Relaxed surfaces of BaPt3Zn2 (Cmmm)

Miller indices refer to the conventional cell with roughly a = 5.5 Å, b = 9.6 Å, c = 4.3 Å. A slab's termination, or an adsorbate's site, needn't be the most stable one. Unless it was free, the lattice is the bulk crystal's, which may come from another functional.

A (010) slab (3 Ba, 9 Pt and 6 Zn atoms), relaxed in r2SCAN+rVV10 with the first 6 atoms held:
18
Lattice="4.1623 0 0 0 5.481 0 0 0 28.8738" pbc="T T F"
Pt 0 2.741 12.86
Zn 2.081 1.37 13.533
Zn 2.081 4.111 13.533
Pt 0 0 14.207
Pt 2.081 0 16.014
Ba 0 2.741 16.014
Pt 0 0 8.196
Zn 2.081 1.412 8.47
Zn 2.081 4.069 8.47
Pt 0 2.741 9.044
Pt 2.081 2.741 11.027
Ba 0 0 11.065
Pt 0 0 17.921
Zn 2.081 1.353 18.48
Zn 2.081 4.128 18.48
Pt 0 2.741 19.146
Pt 2.081 2.741 20.797
Ba 0 0 21.153

A (010) slab (6 Ba, 18 Pt and 12 Zn atoms), relaxed in r2SCAN+rVV10:
36
Lattice="5.481 0 0 0 8.3245 0 0 0 30.6808" pbc="T T F"
Ba 0 8.02 7.817
Pt 2.741 6.279 8.251
Pt 2.741 0.109 9.742
Pt 2.741 4.159 9.848
Zn 1.357 2.101 10.369
Zn 4.124 2.101 10.369
Zn 1.327 6.244 10.404
Zn 4.154 6.244 10.404
Pt 0 4.151 10.889
Pt 0 0.012 10.983
Pt 0 2.125 12.845
Pt 0 6.23 12.837
Ba 2.741 0.039 12.855
Ba 2.741 4.146 12.874
Pt 0 0.02 14.625
Pt 0 4.175 14.664
Zn 1.375 6.259 15.315
Zn 4.106 6.259 15.315
Zn 1.365 2.097 15.366
Zn 4.116 2.097 15.366
Pt 2.741 0.013 16.017
Pt 2.741 4.183 16.056
Pt 2.741 2.068 17.843
Ba 0 4.201 17.825
Pt 2.741 6.288 17.836
Ba 0 8.308 17.807
Pt 2.741 4.174 19.698
Pt 2.741 8.313 19.792
Zn 1.413 2.082 20.276
Zn 4.068 2.082 20.276
Zn 1.383 6.263 20.311
Zn 4.098 6.263 20.311
Pt 0 8.322 20.832
Pt 0 4.272 20.938
Pt 0 2.117 22.43
Ba 2.741 3.858 22.864

A (131) slab (10 Ba, 30 Pt and 20 Zn atoms), relaxed in r2SCAN+rVV10:
60
Lattice="7.0313 0 0 -0.6552 13.749 0 0 0 27.5055" pbc="T T F"
Zn 0.035 0.327 8.218
Ba 2.133 4.913 8.676
Ba 1.814 11.464 8.681
Pt 4.766 0.017 9.145
Pt 2.265 1.105 9.121
Pt 4.567 7.049 9.242
Pt 6.548 9.219 9.176
Zn 5.452 11.58 9.208
Pt -0.001 2.617 9.266
Zn 5.705 4.794 9.269
Pt 2.003 8.119 9.273
Zn 4.502 2.494 9.926
Zn 4.184 9.421 10.122
Pt 3.897 11.708 11.244
Zn 3.376 0.261 11.297
Pt 2.285 2.689 11.349
Pt 4.199 4.757 11.284
Ba 6.896 0.325 11.446
Zn 3.153 7.115 11.389
Pt -0.479 10.695 11.427
Pt -0.162 3.907 11.528
Ba 6.648 7.185 11.481
Pt 2.02 9.534 11.556
Zn 1.683 11.859 12.521
Zn 2.027 4.971 12.57
Pt 2.199 0.476 13.524
Pt 1.935 7.341 13.644
Pt 4.016 13.07 13.735
Zn 1.019 2.736 13.753
Ba 4.535 2.736 13.753
Pt 4.397 6.151 13.771
Zn 0.691 9.611 13.753
Ba 4.207 9.611 13.753
Pt -0.553 11.88 13.861
Pt -0.161 4.996 13.981
Zn 0.011 0.501 14.936
Zn -0.301 7.363 14.985
Pt 6.394 9.688 15.95
Pt 2.2 1.565 15.977
Ba 1.766 12.036 16.024
Ba 2.173 5.148 16.06
Pt 1.862 8.527 16.078
Zn 5.26 12.106 16.116
Pt 4.87 0.716 16.222
Pt 6.784 2.783 16.156
Zn 5.693 5.212 16.208
Pt 4.517 7.514 16.262
Zn 4.23 9.8 17.383
Zn 4.568 2.978 17.579
Zn 3.364 0.678 18.237
Pt 2.039 2.856 18.239
Pt 6.411 11.102 18.233
Zn 2.962 7.642 18.298
Pt 1.866 10.002 18.33
Pt 3.847 12.172 18.263
Pt 6.804 4.367 18.384
Pt 4.304 5.456 18.36
Ba 6.936 0.56 18.829
Ba 6.6 7.758 18.825
Zn 2.003 5.146 19.288

A (041) slab (10 Ba, 30 Pt and 20 Zn atoms), relaxed in r2SCAN+rVV10:
60
Lattice="10.0704 0 0 -2.9832 10.5484 0 0 0 26.4529" pbc="T T F"
Ba 0.001 0.01 7.799
Pt 5.259 1.459 8.85
Pt 3.707 6.761 8.977
Pt 7.903 2.005 9.054
Zn 1.996 4.844 9.142
Zn 1.188 7.385 9.075
Pt 6.264 7.68 9.086
Zn 0.464 10.173 9.124
Zn 2.802 2.213 9.181
Ba 5.646 4.432 9.19
Pt 0.38 2.901 9.463
Pt -1.164 8.273 9.452
Ba 3.687 9.594 9.929
Pt 0.019 5.685 10.548
Pt 1.527 0.452 10.593
Zn 8.5 3.808 10.957
Zn 7.744 6.469 10.959
Zn 9.216 1.17 11.085
Zn 6.969 9.115 11.086
Pt 4.171 1.174 11.235
Pt 2.592 6.439 11.33
Pt 5.263 7.094 11.539
Pt 6.745 1.995 11.551
Ba 1.707 3.38 12.22
Ba 0.198 8.552 12.222
Pt 6.651 4.725 12.458
Pt 5.207 10.02 12.703
Pt 0.723 0.204 13.226
Zn 5.758 0.204 13.226
Zn 4.993 2.865 13.208
Pt -0.769 5.479 13.226
Zn 4.266 5.479 13.226
Zn 3.539 8.092 13.244
Pt 3.326 0.937 13.749
Pt 1.882 6.232 13.995
Ba 8.335 2.405 14.231
Ba 6.826 7.577 14.233
Pt 3.27 3.863 14.914
Pt 1.788 8.962 14.902
Pt 5.941 4.518 15.123
Pt 4.361 9.784 15.218
Zn 1.564 1.843 15.367
Zn -0.683 9.787 15.368
Zn 0.789 4.488 15.494
Zn 0.033 7.149 15.496
Pt 8.514 5.272 15.904
Pt 7.006 10.505 15.86
Ba 4.846 1.363 16.523
Pt -0.374 2.684 17.001
Pt -1.918 8.056 16.99
Zn 8.069 0.784 17.329
Zn 6.537 6.113 17.31
Ba 2.887 6.525 17.263
Zn 5.731 8.745 17.272
Pt 2.269 3.277 17.367
Zn 7.345 3.572 17.378
Pt 0.63 8.952 17.399
Pt 4.826 4.196 17.476
Pt 3.274 9.499 17.603
Ba 1.445 0.399 18.654

A (130) slab (10 Ba, 30 Pt and 20 Zn atoms), relaxed in r2SCAN+rVV10:
60
Lattice="8.3245 0 0 0 9.602 0 0 0 29.9571" pbc="T T F"
Zn 6.243 7.319 8.232
Pt 2.081 2.41 8.335
Zn 2.081 9.424 8.989
Ba 0.091 4.801 9.131
Ba 4.071 4.801 9.131
Zn 6.243 0.014 9.284
Pt 4.169 8.103 9.382
Pt 8.318 8.103 9.382
Pt 4.179 1.383 9.542
Pt 8.308 1.383 9.542
Pt 2.081 7.032 10.718
Zn 6.243 2.233 10.771
Zn 2.081 2.336 10.819
Pt 6.243 6.916 10.779
Pt 4.177 3.135 11.954
Pt 8.31 3.135 11.954
Zn 2.081 4.619 12.13
Zn 6.243 4.6 12.091
Ba 0.022 9.423 12.176
Ba 4.14 9.423 12.176
Pt 0.01 6.087 12.253
Pt 4.152 6.087 12.253
Pt 6.243 2.134 13.56
Pt 2.081 2.155 13.556
Zn 2.081 6.923 13.556
Zn 6.243 6.918 13.554
Pt 4.167 7.75 14.838
Pt 8.32 7.75 14.838
Ba 0 4.477 14.979
Ba 4.162 4.477 14.979
Zn 2.081 9.272 14.989
Zn 6.243 9.284 14.968
Pt 0.004 1.204 15.12
Pt 4.158 1.204 15.12
Zn 2.081 2.036 16.403
Zn 6.243 2.031 16.401
Pt 2.081 6.82 16.397
Pt 6.243 6.8 16.401
Pt 4.173 2.867 17.704
Pt 8.314 2.867 17.704
Zn 6.243 4.336 17.827
Ba 4.184 9.133 17.781
Ba 8.303 9.133 17.781
Zn 2.081 4.355 17.866
Pt 0.014 5.819 18.003
Pt 4.148 5.819 18.003
Zn 6.243 6.619 19.138
Pt 6.243 1.923 19.239
Pt 2.081 2.039 19.178
Zn 2.081 6.722 19.186
Pt 0.017 7.572 20.415
Pt 4.146 7.572 20.415
Pt 0.007 0.852 20.576
Pt 4.156 0.852 20.576
Zn 2.081 8.941 20.673
Ba 4.254 4.154 20.826
Ba 8.233 4.154 20.826
Zn 6.243 9.132 20.968
Pt 6.243 6.545 21.623
Zn 2.081 1.635 21.725
